Relaxed point defects in MgSiSeS2 (Cmc21)

Each is one defect in a periodic cell, named by the atoms that it adds and removes. Nearby atoms may have rearranged, and its site needn't be the most stable one. Unless it was free, the lattice is the bulk crystal's, which may come from another functional.

One S vacancy (Mg12S23Se12Si12, charge +2), relaxed in r2SCAN+rVV10:
59
Lattice="-10.8742 0 0 -5.4371 -9.9347 0 0 0 12.0291" pbc="T T T"
Mg -5.43 -6.534 0.029
Mg -12.664 -6.424 0.001
Mg -9.067 -6.419 -0.001
S -7.223 -5.658 1.661
S -3.632 -5.664 1.658
S -10.864 -5.617 1.69
Se -12.662 -8.683 1.782
Se -9.066 -8.689 1.784
Se -5.426 -8.735 1.783
S -8.956 -2.314 1.761
S -1.934 -2.319 1.763
Si -14.49 -7.554 2.681
Si -7.238 -7.554 2.681
Si -10.864 -7.501 2.699
Mg -10.881 -3.433 3.014
Mg -7.425 -3.688 3.184
Mg -3.462 -3.694 3.185
S -5.444 -4.25 4.596
S -14.473 -7.658 4.739
S -7.255 -7.657 4.74
Se -7.262 -1.223 4.742
S -10.864 -7.683 4.756
S -12.6 -4.273 4.792
S -9.162 -4.27 4.791
Se -10.884 -1.167 4.8
Se -3.633 -1.223 4.756
Si -5.448 -2.369 5.647
Si -1.805 -2.351 5.719
Si -9.085 -2.35 5.718
Mg -12.648 -6.517 6.028
Mg -9.078 -6.516 6.029
Mg -5.426 -6.511 5.951
S -7.22 -5.755 7.622
S -3.627 -5.756 7.622
S -10.862 -5.685 7.719
S -5.445 -2.387 7.729
Se -12.656 -8.77 7.825
Se -9.068 -8.767 7.827
Se -5.424 -8.801 7.833
S -9.064 -2.213 7.786
S -1.828 -2.216 7.788
Si -14.49 -7.606 8.691
Si -10.863 -7.558 8.728
Si -7.234 -7.605 8.692
Mg -7.325 -3.623 8.82
Mg -3.565 -3.625 8.823
Mg -10.881 -3.473 8.991
S -5.44 -4.158 10.638
S -12.743 -4.237 10.662
S -9.017 -4.231 10.661
S -14.485 -7.598 10.761
S -10.864 -7.639 10.796
S -7.25 -7.596 10.761
Se -10.891 -1.199 10.887
Se -7.32 -0.967 10.944
Si -5.454 -2.154 11.026
Se -3.594 -0.967 10.964
Si -9.077 -2.407 11.723
Si -1.823 -2.414 11.724

One Se vacancy (Mg12S24Se11Si12, charge +2), loosely relaxed in r2SCAN+rVV10:
59
Lattice="-10.8742 0 0 -5.4371 -9.9347 0 0 0 12.0291" pbc="T T T"
S -10.865 -5.703 1.631
S -7.185 -5.745 1.654
S -3.667 -5.731 1.653
S -9.079 -2.342 1.747
S -5.451 -2.298 1.744
Se -12.665 -8.779 1.789
Se -9.067 -8.779 1.8
S -1.819 -2.325 1.753
Si -10.868 -7.553 2.664
Si -14.029 -7.334 2.83
Si -7.705 -7.335 2.842
Mg -10.888 -3.516 3.006
Mg -7.261 -3.443 3.021
Mg -3.639 -3.435 3.025
S -7.169 -7.757 4.726
S -14.548 -7.745 4.722
S -10.863 -7.634 4.725
S -12.71 -4.297 4.682
S -9.066 -4.302 4.68
S -5.451 -4.265 4.662
Se -10.884 -1.243 4.75
Se -7.273 -1.219 4.789
Se -3.632 -1.22 4.796
Si -9.078 -2.406 5.685
Si -5.454 -2.381 5.689
Si -1.817 -2.402 5.686
Mg -12.652 -6.428 6.075
Mg -9.067 -6.435 6.073
Mg -5.42 -6.344 6.059
S -10.859 -5.686 7.717
S -7.241 -5.69 7.695
S -3.602 -5.687 7.699
S -9.085 -2.28 7.745
S -1.815 -2.278 7.747
Se -12.67 -8.761 7.77
Se -9.05 -8.754 7.781
Se -5.414 -8.741 7.778
S -5.451 -2.283 7.75
Si -14.47 -7.581 8.685
Si -10.865 -7.581 8.691
Si -7.239 -7.584 8.682
Mg -10.888 -3.464 9.01
Mg -7.277 -3.456 8.976
Mg -3.625 -3.452 8.979
S -12.715 -4.239 10.67
S -9.062 -4.245 10.665
S -5.454 -4.195 10.656
S -14.481 -7.688 10.768
S -10.861 -7.706 10.76
S -7.241 -7.686 10.765
Se -7.275 -1.162 10.833
Se -3.631 -1.159 10.836
Se -10.888 -1.187 10.852
Mg -5.423 -6.375 11.74
Si -9.072 -2.382 11.71
Si -1.829 -2.375 11.713
Si -5.452 -2.328 11.705
Mg -12.651 -6.419 11.901
Mg -9.073 -6.421 11.904

One Se vacancy (Mg12S24Se11Si12, charge -2), loosely relaxed in r2SCAN+rVV10:
59
Lattice="-10.8742 0 0 -5.4371 -9.9347 0 0 0 12.0291" pbc="T T T"
Mg -9.026 -6.452 0.092
Mg -12.695 -6.696 0.261
S -7.233 -5.511 1.612
Se -12.247 -8.875 1.721
S -3.75 -5.926 1.691
S -10.819 -5.708 1.707
S -1.838 -2.398 1.736
S -5.377 -2.298 1.727
S -9.081 -2.241 1.741
Se -8.649 -8.615 1.867
Si -4.429 -7.948 2.554
Si -10.674 -7.669 2.648
Si -6.849 -7.328 2.804
Mg -3.654 -3.742 2.866
Mg -7.238 -3.435 2.949
Mg -10.857 -3.553 2.964
S -12.703 -4.29 4.64
S -14.683 -7.722 4.666
S -9.048 -4.204 4.676
S -5.448 -4.234 4.664
S -10.809 -7.626 4.751
Se -10.922 -1.192 4.769
Se -3.628 -1.173 4.791
Se -7.263 -1.141 4.786
S -7.313 -7.473 4.854
Si -1.847 -2.41 5.643
Si -5.442 -2.353 5.65
Si -9.078 -2.329 5.667
Mg -12.8 -6.608 5.792
Mg -5.43 -6.468 5.999
Mg -9.109 -6.366 6.033
S -10.938 -5.65 7.646
S -3.607 -5.684 7.653
S -7.253 -5.616 7.741
S -9.111 -2.264 7.741
S -5.437 -2.285 7.723
S -1.815 -2.318 7.719
Se -12.673 -8.715 7.818
Se -9.042 -8.683 7.842
Se -5.459 -8.705 7.855
Si -14.493 -7.538 8.709
Si -10.866 -7.494 8.706
Si -7.244 -7.49 8.746
Mg -10.905 -3.53 9.028
Mg -3.606 -3.502 8.974
Mg -7.286 -3.42 8.992
S -5.449 -4.152 10.61
S -12.718 -4.317 10.713
S -9.069 -4.242 10.693
S -14.528 -7.605 10.769
S -10.853 -7.582 10.759
S -7.207 -7.576 10.814
Se -10.913 -1.212 10.832
Se -7.277 -1.169 10.815
Se -3.599 -1.17 10.808
Si -9.08 -2.373 11.711
Si -1.834 -2.443 11.697
Si -5.429 -2.311 11.698
Mg -5.425 -6.212 11.946

One Se vacancy (Mg12S24Se11Si12, charge -1, atomic moments summing to 0.5 μB), loosely relaxed in r2SCAN+rVV10:
59
Lattice="-10.8742 0 0 -5.4371 -9.9347 0 0 0 12.0291" pbc="T T T"
Mg -9.036 -6.461 0.058
Mg -12.678 -6.614 0.169
S -7.209 -5.586 1.625
S -3.736 -5.811 1.667
S -10.825 -5.71 1.691
S -1.824 -2.371 1.739
S -9.079 -2.279 1.739
S -5.409 -2.281 1.725
Se -12.453 -8.786 1.759
Se -8.745 -8.675 1.83
Si -4.305 -7.691 2.654
Si -10.757 -7.646 2.662
Si -6.92 -7.419 2.755
Mg -3.651 -3.615 2.929
Mg -10.864 -3.553 2.97
Mg -7.24 -3.461 2.961
S -14.623 -7.684 4.699
S -12.701 -4.293 4.65
S -9.051 -4.242 4.668
S -5.45 -4.247 4.671
S -10.828 -7.651 4.757
S -7.258 -7.544 4.815
Se -10.905 -1.209 4.763
Se -7.267 -1.174 4.787
Se -3.622 -1.2 4.774
Si -9.077 -2.366 5.667
Si -5.441 -2.364 5.66
Si -1.831 -2.412 5.654
Mg -12.731 -6.534 5.893
Mg -9.082 -6.41 6.01
Mg -5.435 -6.448 6.028
S -10.91 -5.671 7.654
S -3.606 -5.684 7.67
S -7.251 -5.641 7.72
S -9.103 -2.28 7.738
S -5.438 -2.28 7.727
S -1.807 -2.314 7.726
Se -12.685 -8.729 7.82
Se -9.033 -8.704 7.832
Se -5.439 -8.724 7.842
Si -14.495 -7.545 8.718
Si -10.865 -7.527 8.699
Si -7.231 -7.516 8.731
Mg -10.896 -3.53 9.024
Mg -3.606 -3.486 8.977
Mg -7.284 -3.433 8.982
S -5.451 -4.149 10.607
S -12.714 -4.312 10.711
S -9.062 -4.26 10.69
S -14.526 -7.606 10.785
S -10.85 -7.618 10.756
S -7.209 -7.593 10.802
Se -10.901 -1.216 10.826
Se -7.288 -1.169 10.803
Se -3.598 -1.178 10.816
Si -9.075 -2.387 11.705
Si -1.823 -2.435 11.7
Si -5.443 -2.305 11.693
Mg -5.433 -6.214 11.897

One Mg vacancy (Mg11S24Se12Si12, charge -1, atomic moments summing to 0.6 μB), relaxed in r2SCAN+rVV10:
59
Lattice="-10.8742 0 0 -5.4371 -9.9347 0 0 0 12.0291" pbc="T T T"
Mg -12.819 -6.422 0.01
Mg -8.92 -6.408 0.023
S -10.874 -5.672 1.626
S -7.213 -5.672 1.697
S -3.654 -5.681 1.683
S -9.074 -2.308 1.739
S -5.448 -2.269 1.732
S -1.823 -2.314 1.734
Se -12.688 -8.718 1.777
Se -9.036 -8.715 1.761
Se -5.436 -8.827 1.918
Si -10.862 -7.541 2.642
Si -14.537 -7.534 2.658
Si -7.204 -7.525 2.667
Mg -3.652 -3.54 2.948
Mg -10.884 -3.526 2.97
Mg -7.247 -3.534 2.953
S -14.476 -7.626 4.743
S -10.866 -7.625 4.72
S -12.698 -4.257 4.657
S -9.071 -4.256 4.662
S -5.447 -4.251 4.673
S -7.258 -7.632 4.752
Se -10.886 -1.21 4.812
Se -7.268 -1.199 4.797
Se -3.629 -1.201 4.793
Si -9.072 -2.394 5.692
Si -5.446 -2.377 5.68
Si -1.823 -2.396 5.689
Mg -12.684 -6.432 5.968
Mg -9.045 -6.432 5.97
Mg -5.43 -6.449 5.962
Se -5.426 -8.741 7.712
S -10.863 -5.676 7.652
S -7.238 -5.674 7.672
S -3.616 -5.673 7.658
S -5.445 -2.282 7.744
S -9.052 -2.329 7.759
S -1.838 -2.331 7.756
Se -12.67 -8.733 7.854
Se -9.048 -8.74 7.859
Si -7.195 -7.552 8.673
Si -14.53 -7.547 8.671
Si -10.861 -7.524 8.711
Mg -10.882 -3.5 9.005
Mg -3.681 -3.512 9.045
Mg -7.209 -3.503 9.051
S -7.059 -7.652 10.74
S -14.687 -7.617 10.725
S -12.695 -4.263 10.675
S -9.069 -4.26 10.682
S -5.448 -4.268 10.713
S -10.866 -7.531 10.779
Se -10.886 -1.213 10.802
Se -7.273 -1.188 10.827
Se -3.625 -1.19 10.824
Si -9.069 -2.385 11.701
Si -5.449 -2.418 11.686
Si -1.826 -2.391 11.697

One Si vacancy (Mg12S24Se12Si11, charge -4), relaxed in r2SCAN+rVV10:
59
Lattice="-10.8742 0 0 -5.4371 -9.9347 0 0 0 12.0291" pbc="T T T"
Mg -5.431 -6.395 0.05
S -10.869 -5.676 1.657
S -7.299 -5.659 1.658
S -3.563 -5.658 1.658
S -5.441 -2.249 1.717
Se -12.678 -8.719 1.778
Se -9.055 -8.719 1.773
Se -5.43 -8.682 1.797
S -9.054 -2.412 1.755
S -1.829 -2.395 1.756
Si -14.48 -7.504 2.698
Si -10.867 -7.549 2.668
Si -7.257 -7.505 2.695
Mg -10.883 -3.488 3.085
Mg -7.159 -3.391 3.254
Mg -3.728 -3.387 3.251
S -5.442 -4.526 4.429
S -10.869 -7.62 4.734
S -12.664 -4.287 4.697
S -9.104 -4.29 4.702
Se -7.365 -1.213 4.73
Se -3.539 -1.217 4.745
S -14.467 -7.716 4.753
S -7.273 -7.71 4.751
Se -10.883 -1.266 4.812
Si -8.993 -2.328 5.635
Si -1.9 -2.326 5.635
Mg -5.431 -6.354 5.852
Mg -12.712 -6.41 5.971
Mg -9.032 -6.413 5.976
S -10.876 -5.749 7.679
S -7.23 -5.681 7.662
S -3.633 -5.679 7.667
S -9.094 -2.368 7.736
S -1.786 -2.366 7.736
Se -12.687 -8.809 7.828
Se -9.03 -8.786 7.813
Se -5.424 -8.753 7.822
S -5.446 -2.115 7.879
Si -10.866 -7.624 8.682
Si -14.485 -7.54 8.67
Si -7.238 -7.538 8.67
Mg -7.123 -3.337 8.882
Mg -3.759 -3.326 8.881
Mg -10.879 -3.514 8.967
S -12.711 -4.278 10.647
S -9.048 -4.282 10.641
S -14.507 -7.611 10.746
S -7.229 -7.611 10.745
S -5.443 -4.295 10.732
S -10.865 -7.641 10.759
Se -10.879 -1.252 10.848
Se -7.294 -1.235 10.839
Se -3.593 -1.232 10.833
Si -9.065 -2.444 11.732
Si -5.441 -2.406 11.7
Si -1.819 -2.438 11.732
Mg -12.69 -6.416 12.005
Mg -9.046 -6.416 12.006

One Si vacancy (Mg12S24Se12Si11, charge -3, atomic moments summing to 0.6 μB), relaxed in r2SCAN+rVV10:
59
Lattice="-10.8742 0 0 -5.4371 -9.9347 0 0 0 12.0291" pbc="T T T"
Mg -5.428 -6.38 0.02
S -10.866 -5.674 1.66
S -7.289 -5.661 1.654
S -3.581 -5.657 1.663
S -9.054 -2.404 1.712
S -5.448 -2.264 1.737
Se -12.683 -8.718 1.758
Se -9.062 -8.733 1.786
Se -5.428 -8.694 1.777
S -1.865 -2.373 1.791
Si -10.875 -7.552 2.667
Si -14.488 -7.518 2.686
Si -7.253 -7.519 2.677
Mg -10.902 -3.487 3.062
Mg -7.203 -3.41 3.227
Mg -3.77 -3.462 3.256
S -5.509 -4.48 4.497
S -14.482 -7.712 4.741
S -7.287 -7.738 4.734
S -10.874 -7.633 4.732
S -12.686 -4.3 4.708
S -9.147 -4.274 4.694
Se -7.466 -1.169 4.661
Se -10.987 -1.25 4.808
Se -3.763 -1.372 5.1
Si -9.048 -2.313 5.61
Si -1.902 -2.394 5.726
Mg -5.442 -6.379 5.829
Mg -12.714 -6.439 5.973
Mg -9.037 -6.416 5.958
S -7.223 -5.667 7.632
S -10.871 -5.722 7.666
S -3.632 -5.669 7.66
S -9.057 -2.328 7.714
S -5.287 -2.096 7.746
Se -12.684 -8.766 7.801
Se -9.019 -8.74 7.819
Se -5.415 -8.743 7.811
S -1.709 -2.377 7.807
Si -10.863 -7.587 8.681
Si -14.487 -7.527 8.672
Si -7.216 -7.515 8.668
Mg -7.067 -3.338 8.77
Mg -3.658 -3.377 8.929
Mg -10.802 -3.539 8.995
S -8.985 -4.288 10.614
S -14.501 -7.606 10.746
S -7.221 -7.594 10.74
S -12.668 -4.275 10.694
S -5.416 -4.248 10.679
S -10.862 -7.633 10.754
Se -7.243 -1.222 10.8
Se -10.867 -1.253 10.857
Se -3.583 -1.205 10.854
Si -9.036 -2.452 11.69
Si -5.421 -2.39 11.72
Si -1.813 -2.428 11.757
Mg -12.688 -6.429 12.022
Mg -9.046 -6.415 12.004

One interstitial S atom (Mg12S25Se12Si12, charge -2), loosely relaxed in r2SCAN+rVV10:
61
Lattice="-10.8742 0 0 -5.4371 -9.9347 0 0 0 12.0291" pbc="T T T"
S -10.843 -5.677 1.638
S -3.539 -5.662 1.619
S -7.177 -5.65 1.617
S -9.032 -2.257 1.659
S -5.346 -2.182 1.663
Se -5.354 -8.695 1.83
S -1.761 -2.156 1.768
Se -12.644 -8.723 1.873
Se -8.993 -8.696 1.881
Si -14.424 -7.486 2.733
Si -10.841 -7.512 2.741
Si -7.166 -7.494 2.685
Mg -3.601 -3.438 2.924
Mg -7.117 -3.308 2.924
Mg -10.824 -3.469 2.965
S -8.816 -4.314 4.298
S -12.762 -4.217 4.54
S -5.359 -4.245 4.601
S -7.169 -7.641 4.75
S -10.845 -7.584 4.81
S -14.366 -7.511 4.788
Se -10.814 -1.348 4.823
Se -7.247 -1.293 4.79
Se -3.622 -1.167 4.788
Si -5.461 -2.36 5.622
Si -1.833 -2.381 5.653
Mg -5.393 -6.395 5.942
Mg -8.976 -6.297 5.863
Si -9.336 -2.876 5.861
Mg -12.46 -6.131 6.155
S -10.456 -4.521 6.757
S -3.696 -5.702 7.627
S -7.195 -5.633 7.65
S -5.374 -2.379 7.709
S -1.854 -2.235 7.735
Se -5.434 -8.725 7.801
Se -9.084 -8.581 7.764
S -8.909 -2.032 7.765
Se -12.703 -9.023 7.892
Si -14.391 -7.589 8.65
Si -7.22 -7.503 8.664
S -11.7 -6.036 8.711
Mg -10.795 -3.426 8.901
Mg -7.263 -3.441 8.944
Si -10.98 -7.901 9.004
Mg -3.564 -3.537 8.982
S -9.078 -4.283 10.642
S -14.46 -7.628 10.738
S -7.21 -7.572 10.738
S -5.434 -4.236 10.655
S -12.701 -4.183 10.81
Se -10.859 -1.175 10.778
Se -7.244 -1.209 10.772
Se -3.59 -1.169 10.751
S -10.754 -8.139 11.065
Si -9.06 -2.396 11.64
Si -5.399 -2.35 11.632
Si -1.802 -2.307 11.739
Mg -12.562 -6.538 11.91
Mg -9.051 -6.491 12.013
Mg -5.365 -6.414 11.999

One interstitial S atom (Mg12S25Se12Si12, charge -1, atomic moments summing to 0.6 μB), loosely relaxed in r2SCAN+rVV10:
61
Lattice="-10.8742 0 0 -5.4371 -9.9347 0 0 0 12.0291" pbc="T T T"
S -7.187 -5.661 1.643
S -3.561 -5.666 1.638
S -10.835 -5.675 1.662
S -9.039 -2.267 1.685
S -5.369 -2.183 1.694
Se -12.644 -8.728 1.847
Se -9 -8.714 1.844
Se -5.36 -8.714 1.801
S -1.781 -2.175 1.775
Si -14.436 -7.512 2.715
Si -10.833 -7.532 2.724
Si -7.173 -7.527 2.673
Mg -7.141 -3.352 2.919
Mg -3.622 -3.444 2.932
Mg -10.849 -3.468 2.969
S -8.867 -4.313 4.36
S -12.777 -4.239 4.546
S -5.394 -4.257 4.617
S -7.147 -7.698 4.738
S -14.391 -7.567 4.776
S -10.838 -7.634 4.793
Se -10.836 -1.337 4.836
Se -7.296 -1.308 4.838
Se -3.641 -1.184 4.812
Si -5.46 -2.392 5.663
Si -1.841 -2.413 5.663
Si -9.193 -2.709 5.833
Mg -8.935 -6.402 5.85
Mg -5.395 -6.415 5.945
Mg -12.539 -6.245 6.051
S -10.376 -4.602 6.675
S -3.689 -5.715 7.636
S -7.184 -5.643 7.657
S -5.375 -2.373 7.74
S -1.839 -2.309 7.744
Se -5.453 -8.756 7.81
Se -9.077 -8.597 7.76
S -8.905 -2.012 7.812
Se -12.685 -8.91 7.872
S -11.528 -5.856 8.472
Si -14.463 -7.598 8.651
Si -7.22 -7.5 8.68
Si -10.935 -7.784 8.929
Mg -10.755 -3.347 8.923
Mg -3.576 -3.562 9.015
Mg -7.247 -3.454 8.977
S -14.449 -7.596 10.73
S -7.217 -7.586 10.748
S -9.065 -4.26 10.653
S -5.431 -4.237 10.689
S -12.681 -4.194 10.794
Se -10.865 -1.163 10.797
Se -7.239 -1.191 10.798
Se -3.596 -1.17 10.769
S -10.793 -7.972 10.991
Si -9.058 -2.376 11.661
Si -5.404 -2.345 11.659
Si -1.805 -2.32 11.744
Mg -12.599 -6.48 11.988
Mg -9.041 -6.452 12.019
Mg -5.376 -6.423 12.006

One interstitial Se atom (Mg12S24Se13Si12, charge -2), loosely relaxed in r2SCAN+rVV10:
61
Lattice="-10.8742 0 0 -5.4371 -9.9347 0 0 0 12.0291" pbc="T T T"
S -10.833 -5.685 1.615
S -3.523 -5.64 1.628
S -7.178 -5.625 1.662
S -9.035 -2.278 1.698
S -5.384 -2.197 1.659
Se -5.358 -8.675 1.83
S -1.78 -2.141 1.772
Se -12.649 -8.726 1.851
Se -8.974 -8.703 1.892
Si -14.42 -7.477 2.707
Si -10.837 -7.526 2.715
Si -7.17 -7.48 2.707
Mg -3.646 -3.414 2.93
Mg -10.841 -3.468 2.956
Mg -7.14 -3.294 3.032
S -8.873 -4.328 4.429
S -12.778 -4.148 4.514
S -5.365 -4.246 4.643
Se -7.142 -1.198 4.678
S -7.159 -7.656 4.767
S -14.418 -7.575 4.768
S -10.858 -7.575 4.78
Se -10.791 -1.368 4.849
Se -3.634 -1.134 4.774
Si -5.487 -2.32 5.601
Si -1.867 -2.297 5.641
Mg -8.971 -6.388 5.922
Mg -12.633 -6.181 5.902
Mg -5.393 -6.444 6.034
Si -9.59 -3.034 5.979
Se -10.697 -4.734 7.022
S -3.614 -5.623 7.58
S -7.201 -5.624 7.661
S -5.392 -2.341 7.7
S -8.908 -2.084 7.721
S -1.885 -2.084 7.72
Se -5.355 -8.621 7.81
Se -9.068 -8.546 7.802
Se -12.664 -9.122 7.854
Si -7.116 -7.512 8.67
Si -13.911 -7.354 8.751
Mg -7.251 -3.467 8.948
Mg -3.548 -3.461 8.949
S -11.907 -6.28 9.033
Mg -10.843 -3.144 9.02
Si -10.951 -8.115 9.081
S -5.394 -4.249 10.636
S -9.091 -4.286 10.652
Se -3.598 -1.163 10.75
S -14.447 -7.646 10.766
S -7.189 -7.559 10.753
S -12.649 -4.114 10.791
Se -7.247 -1.245 10.774
Se -10.825 -1.113 10.837
S -10.686 -8.288 11.144
Si -5.392 -2.375 11.635
Si -9.044 -2.42 11.677
Si -1.804 -2.255 11.745
Mg -12.523 -6.58 11.873
Mg -9.025 -6.513 12.024
Mg -5.352 -6.402 12.007

One interstitial Se atom (Mg12S24Se13Si12, charge -1, atomic moments summing to 0.7 μB), loosely relaxed in r2SCAN+rVV10:
61
Lattice="-10.8742 0 0 -5.4371 -9.9347 0 0 0 12.0291" pbc="T T T"
Mg -5.408 -6.362 0
S -10.826 -5.69 1.546
S -7.246 -5.591 1.638
S -3.552 -5.614 1.61
S -5.409 -2.179 1.656
Se -12.673 -8.689 1.764
Se -8.966 -8.708 1.847
Se -5.381 -8.644 1.763
S -9.067 -2.169 1.772
S -1.786 -2.16 1.787
Si -10.828 -7.541 2.632
Si -14.445 -7.471 2.658
Si -7.184 -7.444 2.661
Mg -3.66 -3.402 2.935
Mg -10.855 -3.492 2.952
Mg -7.188 -3.242 3.054
S -8.919 -4.348 4.484
S -12.797 -4.225 4.537
S -5.395 -4.197 4.629
S -14.449 -7.606 4.726
S -10.83 -7.599 4.696
S -7.12 -7.635 4.728
Se -7.121 -1.13 4.684
Se -3.613 -1.143 4.767
Se -10.83 -1.454 4.905
Si -5.496 -2.268 5.605
Si -1.911 -2.372 5.655
Mg -8.956 -6.441 5.875
Mg -12.632 -6.341 5.858
Mg -5.347 -6.327 5.943
Si -9.703 -3.15 6.058
Se -10.753 -4.926 7.135
S -7.157 -5.646 7.645
Se -12.603 -8.758 7.741
Se -8.984 -8.675 7.712
S -3.487 -5.67 7.656
S -5.408 -2.323 7.708
S -1.885 -2.159 7.735
S -8.925 -2.138 7.706
Se -5.365 -8.715 7.777
Si -14.403 -7.547 8.658
Si -7.168 -7.509 8.655
Mg -3.59 -3.467 8.95
Mg -7.251 -3.448 8.967
Si -10.795 -8.145 9.068
Mg -10.829 -3.156 9.076
S -10.96 -6.208 9.765
S -5.414 -4.218 10.635
S -14.43 -7.598 10.731
S -7.216 -7.569 10.725
S -9.028 -4.126 10.733
S -12.689 -4.077 10.759
Se -7.259 -1.159 10.788
Se -3.587 -1.159 10.76
Se -10.854 -1.052 10.851
S -10.69 -8.66 11.077
Si -5.414 -2.338 11.636
Si -9.043 -2.282 11.747
Mg -9.156 -6.495 11.819
Si -1.788 -2.238 11.762
Mg -12.581 -6.444 11.89

One interstitial Mg atom (Mg13S24Se12Si12, charge +2), relaxed in r2SCAN+rVV10:
61
Lattice="-10.8742 0 0 -5.4371 -9.9347 0 0 0 12.0291" pbc="T T T"
Mg -12.673 -6.463 0.014
S -7.235 -5.763 1.606
S -10.848 -5.694 1.651
S -3.619 -5.692 1.651
S -9.047 -2.262 1.712
S -5.47 -2.26 1.715
S -1.821 -2.236 1.737
Se -9.068 -8.786 1.768
Se -5.404 -8.781 1.774
Se -12.67 -8.75 1.771
Si -7.24 -7.629 2.649
Si -14.483 -7.569 2.661
Si -10.859 -7.57 2.662
Mg -7.258 -3.612 2.819
Mg -10.884 -3.488 2.918
Mg -3.635 -3.487 2.918
S -9.041 -4.258 4.574
S -5.475 -4.257 4.581
S -12.698 -4.203 4.616
S -7.238 -7.695 4.715
S -14.463 -7.635 4.732
S -10.89 -7.64 4.733
Se -10.867 -1.174 4.827
Se -3.658 -1.169 4.818
Se -7.258 -1.089 5.012
Si -9.083 -2.424 5.61
Si -5.427 -2.425 5.616
Si -1.827 -2.364 5.688
Mg -9.057 -6.474 5.906
Mg -5.422 -6.474 5.909
Mg -12.674 -6.32 5.891
S -7.24 -5.811 7.587
S -10.824 -5.622 7.646
S -3.653 -5.618 7.643
Se -12.674 -8.458 7.705
S -9.057 -2.527 7.729
S -5.447 -2.518 7.736
Se -9.092 -8.782 7.773
Se -5.384 -8.77 7.778
S -1.816 -2.285 7.755
Mg -7.261 -0.971 8.059
Si -7.242 -7.66 8.656
Si -14.579 -7.455 8.696
Si -10.766 -7.46 8.698
Mg -7.251 -3.913 9.08
Mg -10.945 -3.53 9.073
Mg -3.56 -3.525 9.074
S -14.472 -7.657 10.735
S -10.878 -7.662 10.737
S -7.236 -7.662 10.716
S -12.692 -4.272 10.737
S -9.093 -4.288 10.716
S -5.412 -4.291 10.717
Se -10.89 -1.207 10.776
Se -7.256 -1.169 10.816
Se -3.633 -1.203 10.771
Si -9.102 -2.388 11.68
Si -5.41 -2.391 11.684
Si -1.824 -2.369 11.708
Mg -9.06 -6.518 12.018
Mg -5.412 -6.519 12.021

One interstitial Mg atom (Mg13S24Se12Si12, charge +1, atomic moments summing to 0.4 μB), loosely relaxed in r2SCAN+rVV10:
61
Lattice="-10.8742 0 0 -5.4371 -9.9347 0 0 0 12.0291" pbc="T T T"
Mg -12.674 -6.465 0
S -7.233 -5.742 1.615
S -10.854 -5.685 1.652
S -3.619 -5.685 1.65
S -9.048 -2.274 1.715
S -5.47 -2.274 1.715
S -1.821 -2.249 1.737
Se -9.06 -8.763 1.783
Se -5.403 -8.776 1.764
Se -12.681 -8.738 1.77
Si -14.492 -7.558 2.669
Si -10.867 -7.561 2.667
Si -7.225 -7.611 2.655
Mg -7.26 -3.592 2.879
Mg -10.886 -3.484 2.954
Mg -3.633 -3.484 2.955
S -9.055 -4.272 4.596
S -5.466 -4.274 4.598
S -12.697 -4.225 4.628
S -7.24 -7.689 4.718
S -14.464 -7.645 4.735
S -10.889 -7.644 4.734
Se -10.881 -1.199 4.826
Se -3.636 -1.209 4.835
Se -7.264 -1.143 4.984
Si -9.1 -2.41 5.599
Si -5.424 -2.412 5.6
Si -1.816 -2.361 5.671
Mg -9.059 -6.473 5.927
Mg -5.42 -6.474 5.925
Mg -12.676 -6.328 5.912
S -7.237 -5.811 7.596
S -10.821 -5.619 7.645
S -3.66 -5.617 7.643
Se -12.68 -8.443 7.72
S -9.053 -2.515 7.727
S -5.444 -2.506 7.728
S -1.818 -2.297 7.75
Se -9.084 -8.777 7.78
Se -5.381 -8.774 7.774
Mg -7.26 -0.954 8.017
Si -7.234 -7.682 8.642
Si -14.592 -7.474 8.673
Si -10.753 -7.478 8.675
Mg -7.25 -3.888 9.058
Mg -10.943 -3.525 9.052
Mg -3.563 -3.523 9.055
S -7.238 -7.652 10.712
S -14.481 -7.64 10.726
S -10.868 -7.643 10.729
S -12.69 -4.272 10.729
S -9.092 -4.287 10.707
S -5.413 -4.29 10.71
Se -10.882 -1.207 10.774
Se -7.261 -1.172 10.802
Se -3.634 -1.21 10.78
Si -9.099 -2.394 11.683
Si -5.418 -2.394 11.683
Si -1.817 -2.374 11.707
Mg -9.057 -6.511 12.012
Mg -5.417 -6.513 12.013

One interstitial Si atom (Mg12S24Se12Si13, charge +4), loosely relaxed in r2SCAN+rVV10:
61
Lattice="-10.8742 0 0 -5.4371 -9.9347 0 0 0 12.0291" pbc="T T T"
S -10.854 -5.656 1.569
S -7.246 -5.672 1.585
S -3.607 -5.68 1.686
Se -12.663 -8.736 1.793
Se -5.418 -8.737 1.774
S -9.067 -2.348 1.844
S -5.395 -2.157 1.795
S -1.875 -2.146 1.795
Se -9.051 -8.781 1.951
Si -10.888 -7.498 2.628
Si -7.205 -7.522 2.634
Si -14.483 -7.565 2.677
Mg -11.025 -3.508 2.823
Mg -7.115 -3.519 2.826
Mg -3.631 -3.526 2.919
S -14.485 -7.708 4.748
S -7.219 -7.364 4.712
S -10.863 -7.277 4.702
S -12.664 -4.214 4.673
S -5.473 -4.22 4.675
Se -3.636 -1.298 4.768
Se -10.894 -1.112 4.801
Se -7.244 -1.11 4.789
S -9.064 -4.326 4.864
Mg -9.075 -8.722 5.258
Si -9.066 -2.244 5.514
Si -5.506 -2.389 5.738
Si -1.762 -2.384 5.738
Mg -12.789 -6.399 5.947
Mg -5.318 -6.399 5.942
Si -9.06 -4.772 6.963
S -9.064 -2.711 7.649
Se -12.684 -8.611 7.729
Se -5.417 -8.605 7.723
S -3.613 -5.563 7.695
S -10.872 -5.58 7.767
S -7.251 -5.588 7.758
S -5.478 -2.187 7.787
S -1.791 -2.188 7.788
Se -9.049 -8.829 7.919
Si -10.863 -7.62 8.736
Si -7.238 -7.624 8.737
Si -14.488 -7.437 8.718
Mg -3.636 -3.374 9.066
Mg -11.026 -3.341 9.286
Mg -7.115 -3.342 9.285
S -9.071 -4.175 10.68
S -14.486 -7.648 10.757
S -10.864 -7.638 10.773
S -7.236 -7.634 10.773
S -12.768 -4.183 10.787
S -5.382 -4.189 10.789
Se -3.639 -1.095 10.832
Se -10.873 -1.125 10.884
Se -7.275 -1.124 10.889
Si -9.072 -2.327 11.783
Si -5.414 -2.284 11.762
Si -1.858 -2.28 11.762
Mg -12.705 -6.426 12.016
Mg -9.049 -6.368 11.954
Mg -5.391 -6.431 12.026
